Relaxed structures from a DFT study of atomic Ir adsorbed on Ir(211) precovered with 7.3 CO per nm²

They can include metastable forms and reference structures, such as a clean host or a free molecule. Learned potentials proposed many of the starting structures, and made any amorphous part.

A slab (C8Ir73O8), relaxed in rev-vdW-DF2 with the first 36 atoms held:
89
Lattice="10.5678 0 0 -2.1136 10.3543 0 0 0 25" pbc="T T F"
Ir 9.511 0.863 6
Ir 7.397 2.589 6
Ir 5.284 4.314 6
Ir 3.17 6.04 6
Ir 1.057 7.766 6
Ir -1.057 9.492 6
Ir 3.523 0 6.788
Ir 1.409 1.726 6.788
Ir -0.705 3.451 6.788
Ir 7.75 5.177 6.788
Ir 5.636 6.903 6.788
Ir 3.523 8.629 6.788
Ir 5.988 0.863 7.575
Ir 3.875 2.589 7.575
Ir 1.761 4.314 7.575
Ir -0.352 6.04 7.575
Ir 8.102 7.766 7.575
Ir 5.988 9.492 7.575
Ir 0 0 8.363
Ir 8.454 1.726 8.363
Ir 6.341 3.451 8.363
Ir 4.227 5.177 8.363
Ir 2.114 6.903 8.363
Ir 0 8.629 8.363
Ir 2.466 0.863 9.151
Ir 0.352 2.589 9.151
Ir 8.806 4.314 9.151
Ir 6.693 6.04 9.151
Ir 4.579 7.766 9.151
Ir 2.466 9.492 9.151
Ir 7.045 0 9.938
Ir 4.932 1.726 9.938
Ir 2.818 3.451 9.938
Ir 0.705 5.177 9.938
Ir -1.409 6.903 9.938
Ir 7.045 8.629 9.938
Ir 9.501 0.843 10.695
Ir 7.39 2.581 10.702
Ir 5.274 4.309 10.712
Ir 3.162 6.027 10.709
Ir 1.041 7.755 10.719
Ir -1.063 9.488 10.726
Ir 1.414 1.715 11.486
Ir 9.856 3.443 11.469
Ir 7.732 5.172 11.49
Ir 5.641 6.887 11.488
Ir 3.514 8.617 11.476
Ir 1.404 10.335 11.528
Ir 5.974 0.863 12.262
Ir 3.872 2.573 12.305
Ir 1.767 4.302 12.303
Ir -0.346 6.046 12.307
Ir 8.094 7.761 12.312
Ir 5.995 9.474 12.254
Ir -0.014 8.615 13.05
Ir 8.436 1.771 13.073
Ir 6.342 3.439 13.059
Ir 4.218 5.183 13.08
Ir 2.131 6.901 13.079
Ir -2.094 10.353 13.078
Ir 0.311 2.561 13.834
Ir 8.803 4.301 13.781
Ir 4.577 7.755 13.764
Ir 2.436 0.816 14.008
Ir 6.647 5.978 13.98
Ir 2.474 9.425 14.005
Ir 4.958 10.344 14.513
Ir 4.986 1.736 14.602
Ir 2.828 3.464 14.593
Ir 0.655 5.117 14.609
Ir -1.391 6.915 14.601
Ir 6.994 8.616 14.723
Ir 9.414 0.852 15.215
C 6.353 5.425 15.723
C 2.257 8.816 15.739
C 2.028 0.496 15.78
C 5.512 1.739 16.387
C 3.172 3.677 16.413
C -1.185 7.342 16.401
C 0.523 4.954 16.461
C 6.611 8.451 16.534
O 6.195 5.091 16.816
O 2.13 8.435 16.822
O 1.797 0.317 16.9
O 5.844 1.774 17.497
O 3.385 3.848 17.537
O -1.017 7.632 17.509
O 0.41 4.819 17.603
O 6.353 8.335 17.654

A slab (C8Ir73O8), relaxed in rev-vdW-DF2 with the first 36 atoms held:
89
Lattice="10.5678 0 0 -2.1136 10.3543 0 0 0 25" pbc="T T F"
Ir 9.511 0.863 6
Ir 7.397 2.589 6
Ir 5.284 4.314 6
Ir 3.17 6.04 6
Ir 1.057 7.766 6
Ir -1.057 9.492 6
Ir 3.523 0 6.788
Ir 1.409 1.726 6.788
Ir -0.705 3.451 6.788
Ir 7.75 5.177 6.788
Ir 5.636 6.903 6.788
Ir 3.523 8.629 6.788
Ir 5.988 0.863 7.575
Ir 3.875 2.589 7.575
Ir 1.761 4.314 7.575
Ir -0.352 6.04 7.575
Ir 8.102 7.766 7.575
Ir 5.988 9.492 7.575
Ir 0 0 8.363
Ir 8.454 1.726 8.363
Ir 6.341 3.451 8.363
Ir 4.227 5.177 8.363
Ir 2.114 6.903 8.363
Ir 0 8.629 8.363
Ir 2.466 0.863 9.151
Ir 0.352 2.589 9.151
Ir 8.806 4.314 9.151
Ir 6.693 6.04 9.151
Ir 4.579 7.766 9.151
Ir 2.466 9.492 9.151
Ir 7.045 0 9.938
Ir 4.932 1.726 9.938
Ir 2.818 3.451 9.938
Ir 0.705 5.177 9.938
Ir -1.409 6.903 9.938
Ir 7.045 8.629 9.938
Ir 9.498 0.85 10.697
Ir 7.389 2.577 10.725
Ir 5.282 4.305 10.715
Ir 3.16 6.024 10.706
Ir 1.047 7.755 10.71
Ir -1.063 9.488 10.71
Ir 1.408 1.708 11.496
Ir 9.855 3.449 11.487
Ir 7.735 5.166 11.53
Ir 5.631 6.884 11.476
Ir 3.513 8.625 11.461
Ir 1.393 10.353 11.491
Ir 5.98 9.494 12.249
Ir 5.986 0.868 12.301
Ir 3.867 2.591 12.308
Ir 1.746 4.306 12.298
Ir -0.367 6.041 12.308
Ir 8.102 7.753 12.26
Ir 6.327 3.436 13.05
Ir 8.441 1.747 13.077
Ir 4.213 5.191 13.076
Ir 2.119 6.919 13.106
Ir 0.005 8.615 13.069
Ir -2.085 10.344 13.073
Ir 0.32 2.557 13.834
Ir 4.548 7.763 13.753
Ir 2.471 9.455 13.766
Ir 2.449 0.795 14.012
Ir 8.775 4.278 14.015
Ir 6.615 6.025 14.002
Ir 7.013 8.648 14.514
Ir 4.961 1.738 14.598
Ir 2.792 3.443 14.602
Ir 0.73 5.206 14.589
Ir 9.141 6.953 14.603
Ir 4.882 10.262 14.723
Ir 9.469 0.758 15.215
C 6.061 5.688 15.736
C 2.215 0.3 15.776
C 8.542 3.813 15.787
C 0.947 5.826 16.335
C 5.322 2.003 16.404
C 8.947 7.397 16.4
C 2.797 3.524 16.465
C 4.632 9.74 16.485
O 5.71 5.484 16.817
O 2.1 0.006 16.889
O 8.405 3.556 16.907
O 1.16 6.244 17.392
O 5.579 2.2 17.515
O 8.846 7.66 17.524
O 2.79 3.566 17.619
O 4.461 9.389 17.572

A slab (C8Ir73O8), relaxed in rev-vdW-DF2 with the first 36 atoms held:
89
Lattice="10.5678 0 0 -2.1136 10.3543 0 0 0 25" pbc="T T F"
Ir 9.511 0.863 6
Ir 7.397 2.589 6
Ir 5.284 4.314 6
Ir 3.17 6.04 6
Ir 1.057 7.766 6
Ir -1.057 9.492 6
Ir 3.523 0 6.788
Ir 1.409 1.726 6.788
Ir -0.705 3.451 6.788
Ir 7.75 5.177 6.788
Ir 5.636 6.903 6.788
Ir 3.523 8.629 6.788
Ir 5.988 0.863 7.575
Ir 3.875 2.589 7.575
Ir 1.761 4.314 7.575
Ir -0.352 6.04 7.575
Ir 8.102 7.766 7.575
Ir 5.988 9.492 7.575
Ir 0 0 8.363
Ir 8.454 1.726 8.363
Ir 6.341 3.451 8.363
Ir 4.227 5.177 8.363
Ir 2.114 6.903 8.363
Ir 0 8.629 8.363
Ir 2.466 0.863 9.151
Ir 0.352 2.589 9.151
Ir 8.806 4.314 9.151
Ir 6.693 6.04 9.151
Ir 4.579 7.766 9.151
Ir 2.466 9.492 9.151
Ir 7.045 0 9.938
Ir 4.932 1.726 9.938
Ir 2.818 3.451 9.938
Ir 0.705 5.177 9.938
Ir -1.409 6.903 9.938
Ir 7.045 8.629 9.938
Ir 9.498 0.85 10.697
Ir 7.389 2.577 10.725
Ir 5.282 4.305 10.716
Ir 3.16 6.024 10.706
Ir 1.047 7.754 10.711
Ir -1.063 9.488 10.71
Ir 1.407 1.708 11.496
Ir 9.855 3.449 11.487
Ir 7.735 5.166 11.53
Ir 5.631 6.884 11.476
Ir 3.513 8.625 11.461
Ir 1.393 10.353 11.491
Ir 5.98 9.494 12.249
Ir 5.986 0.867 12.301
Ir 3.867 2.591 12.308
Ir 1.746 4.306 12.299
Ir -0.367 6.041 12.308
Ir 8.102 7.753 12.26
Ir 6.327 3.436 13.05
Ir 8.441 1.746 13.077
Ir 4.213 5.191 13.076
Ir 2.119 6.919 13.108
Ir 0.005 8.615 13.07
Ir -2.085 10.344 13.073
Ir 0.32 2.557 13.834
Ir 4.548 7.763 13.753
Ir 2.471 9.455 13.766
Ir 2.449 0.796 14.012
Ir 8.775 4.277 14.015
Ir 6.615 6.025 14.001
Ir 7.013 8.648 14.514
Ir 4.961 1.737 14.598
Ir 2.795 3.446 14.601
Ir 0.727 5.202 14.589
Ir 9.141 6.953 14.602
Ir 4.882 10.26 14.723
Ir 9.469 0.758 15.215
C 6.064 5.689 15.736
C 2.214 0.31 15.778
C 8.538 3.81 15.785
C 5.326 1.99 16.406
C 0.903 5.788 16.352
C 8.94 7.415 16.395
C 2.825 3.545 16.462
C 4.637 9.732 16.483
O 5.718 5.484 16.819
O 2.099 0.024 16.893
O 8.401 3.55 16.905
O 1.086 6.178 17.425
O 5.584 2.179 17.518
O 8.835 7.688 17.516
O 2.837 3.604 17.617
O 4.469 9.374 17.569

A slab (C8Ir73O8), relaxed in rev-vdW-DF2 with the first 36 atoms held:
89
Lattice="10.5678 0 0 -2.1136 10.3543 0 0 0 25" pbc="T T F"
Ir 9.511 0.863 6
Ir 7.397 2.589 6
Ir 5.284 4.314 6
Ir 3.17 6.04 6
Ir 1.057 7.766 6
Ir -1.057 9.492 6
Ir 3.523 0 6.788
Ir 1.409 1.726 6.788
Ir -0.705 3.451 6.788
Ir 7.75 5.177 6.788
Ir 5.636 6.903 6.788
Ir 3.523 8.629 6.788
Ir 5.988 0.863 7.575
Ir 3.875 2.589 7.575
Ir 1.761 4.314 7.575
Ir -0.352 6.04 7.575
Ir 8.102 7.766 7.575
Ir 5.988 9.492 7.575
Ir 0 0 8.363
Ir 8.454 1.726 8.363
Ir 6.341 3.451 8.363
Ir 4.227 5.177 8.363
Ir 2.114 6.903 8.363
Ir 0 8.629 8.363
Ir 2.466 0.863 9.151
Ir 0.352 2.589 9.151
Ir 8.806 4.314 9.151
Ir 6.693 6.04 9.151
Ir 4.579 7.766 9.151
Ir 2.466 9.492 9.151
Ir 7.045 0 9.938
Ir 4.932 1.726 9.938
Ir 2.818 3.451 9.938
Ir 0.705 5.177 9.938
Ir -1.409 6.903 9.938
Ir 7.045 8.629 9.938
Ir 9.498 0.848 10.694
Ir 7.387 2.576 10.718
Ir 5.277 4.303 10.713
Ir 3.16 6.028 10.709
Ir 1.046 7.754 10.717
Ir -1.058 9.491 10.708
Ir 1.409 1.709 11.487
Ir 9.859 3.45 11.471
Ir 7.724 5.176 11.495
Ir 5.629 6.889 11.482
Ir 3.511 8.627 11.479
Ir 1.399 10.342 11.52
Ir 5.977 0.853 12.317
Ir 3.867 2.585 12.308
Ir 1.759 4.308 12.304
Ir -0.361 6.052 12.306
Ir 8.099 7.76 12.259
Ir 5.97 9.498 12.253
Ir -0.012 8.619 13.044
Ir 8.441 1.768 13.08
Ir 6.345 3.436 13.067
Ir 4.225 5.187 13.075
Ir 2.128 6.892 13.08
Ir -2.092 10.351 13.066
Ir 0.301 2.569 13.834
Ir 8.79 4.31 13.789
Ir 4.583 7.749 13.764
Ir 2.424 0.83 14.003
Ir 6.643 6 14.006
Ir 2.446 9.419 13.979
Ir 7.03 8.643 14.517
Ir 4.963 1.762 14.607
Ir 2.822 3.484 14.598
Ir 0.645 5.132 14.598
Ir 9.146 6.932 14.599
Ir 4.934 10.298 14.718
Ir 9.487 0.794 15.213
C 2.094 8.764 15.676
C 2.039 0.543 15.788
C 6.276 5.581 15.768
C 5.357 1.997 16.41
C 3.009 3.79 16.427
C 9.025 7.495 16.37
C 0.443 5.222 16.45
C 4.876 9.869 16.527
O 1.886 8.362 16.739
O 1.832 0.388 16.917
O 6.058 5.331 16.874
O 5.635 2.185 17.517
O -1.577 7.835 17.477
O 3.144 4.011 17.554
O 0.316 5.248 17.598
O 4.828 9.577 17.645

A slab (C8Ir72O8), relaxed in rev-vdW-DF2 with the first 36 atoms held:
88
Lattice="10.5678 0 0 -2.1136 10.3543 0 0 0 25" pbc="T T F"
Ir 9.511 0.863 6
Ir 7.397 2.589 6
Ir 5.284 4.314 6
Ir 3.17 6.04 6
Ir 1.057 7.766 6
Ir -1.057 9.492 6
Ir 3.523 0 6.788
Ir 1.409 1.726 6.788
Ir -0.705 3.451 6.788
Ir 7.75 5.177 6.788
Ir 5.636 6.903 6.788
Ir 3.523 8.629 6.788
Ir 5.988 0.863 7.575
Ir 3.875 2.589 7.575
Ir 1.761 4.314 7.575
Ir -0.352 6.04 7.575
Ir 8.102 7.766 7.575
Ir 5.988 9.492 7.575
Ir 0 0 8.363
Ir 8.454 1.726 8.363
Ir 6.341 3.451 8.363
Ir 4.227 5.177 8.363
Ir 2.114 6.903 8.363
Ir 0 8.629 8.363
Ir 2.466 0.863 9.151
Ir 0.352 2.589 9.151
Ir 8.806 4.314 9.151
Ir 6.693 6.04 9.151
Ir 4.579 7.766 9.151
Ir 2.466 9.492 9.151
Ir 7.045 0 9.938
Ir 4.932 1.726 9.938
Ir 2.818 3.451 9.938
Ir 0.705 5.177 9.938
Ir -1.409 6.903 9.938
Ir 7.045 8.629 9.938
Ir 9.501 0.851 10.703
Ir 7.382 2.577 10.716
Ir 5.28 4.302 10.716
Ir 3.154 6.018 10.71
Ir 1.044 7.753 10.713
Ir -1.057 9.485 10.704
Ir 3.501 0.001 11.486
Ir 1.405 1.711 11.488
Ir 9.855 3.444 11.481
Ir 7.738 5.162 11.524
Ir 5.631 6.879 11.473
Ir 3.508 8.62 11.463
Ir 5.991 0.864 12.302
Ir 3.876 2.58 12.307
Ir 1.76 4.32 12.302
Ir -0.373 6.041 12.309
Ir 8.103 7.763 12.258
Ir 6.002 9.499 12.258
Ir 8.472 1.718 13.076
Ir 6.328 3.438 13.062
Ir 4.211 5.189 13.073
Ir 2.128 6.92 13.117
Ir 0.007 8.615 13.081
Ir 8.445 10.353 13.087
Ir 0.341 2.571 13.771
Ir 4.56 7.768 13.76
Ir 2.465 9.455 13.771
Ir 2.421 0.8 13.987
Ir 8.791 4.248 13.989
Ir 6.618 5.998 13.993
Ir 6.998 8.597 14.495
Ir 4.947 1.704 14.598
Ir 2.803 3.447 14.595
Ir 0.731 5.203 14.59
Ir 9.139 6.944 14.597
Ir 4.932 10.309 14.587
C 8.565 3.68 15.738
C 6.106 5.623 15.732
C 2.068 0.361 15.75
C 5.548 10.189 16.348
C 5.282 1.778 16.431
C 0.86 5.745 16.371
C 8.912 7.442 16.38
C 2.887 3.562 16.455
O 8.431 3.338 16.832
O 5.787 5.383 16.815
O 1.863 0.109 16.858
O 5.905 10.172 17.45
O 1.009 6.104 17.46
O 8.803 7.728 17.497
O 5.494 1.857 17.565
O 2.938 3.641 17.607
